Relaxed surfaces of BiSbLi2K4 (Pmma)

Miller indices refer to the conventional cell with roughly a = 11.0 Å, b = 5.2 Å, c = 8.9 Å. A slab's termination, or an adsorbate's site, needn't be the most stable one. Unless it was free, the lattice is the bulk crystal's, which may come from another functional.

A (100) slab (2 Bi, 8 K, 4 Li and 2 Sb atoms), relaxed in r2SCAN+rVV10:
16
Lattice="5.1559 0 0 0 8.9293 0 0 0 24.7343" pbc="T T F"
K 0 2.948 7.601
K 2.578 7.468 7.597
Li 0 0.038 9.504
Sb 2.578 1.488 9.507
Li 2.578 4.424 9.49
Bi 0 5.952 9.478
K 0 2.965 11.363
K 2.578 7.452 11.367
K 2.578 1.478 13.367
K 0 5.965 13.371
Li 2.578 4.505 15.244
Sb 2.578 7.442 15.228
Li 0 8.891 15.23
Bi 0 2.978 15.257
K 2.578 1.461 17.137
K 0 5.981 17.133

A (100) slab (4 Bi, 16 K, 8 Li and 4 Sb atoms), relaxed in r2SCAN+rVV10 with the first 20 atoms held:
32
Lattice="5.1559 0 0 0 8.9293 0 0 0 35.7663" pbc="T T F"
K 0 2.959 11.429
K 2.578 7.456 11.438
K 2.578 1.473 13.296
K 0 5.97 13.305
Bi 0 2.977 15.125
Li 2.578 4.505 15.125
Sb 2.578 7.444 15.125
Li 0 8.894 15.125
K 0 5.97 16.945
K 2.578 1.473 16.954
K 0 2.959 18.821
K 2.578 7.456 18.812
Li 0 0.036 20.641
Sb 2.578 1.485 20.641
Li 2.578 4.424 20.641
Bi 0 5.952 20.641
K 0 2.959 22.461
K 2.578 7.456 22.47
K 2.578 1.473 24.328
K 0 5.97 24.337
K 0 2.95 7.638
K 2.578 7.466 7.634
Li 0 0.038 9.545
Sb 2.578 1.486 9.542
Li 2.578 4.424 9.539
Bi 0 5.952 9.519
Bi 0 2.977 26.247
Li 2.578 4.506 26.227
Sb 2.578 7.443 26.225
Li 0 8.892 26.222
K 2.578 1.464 28.132
K 0 5.979 28.128
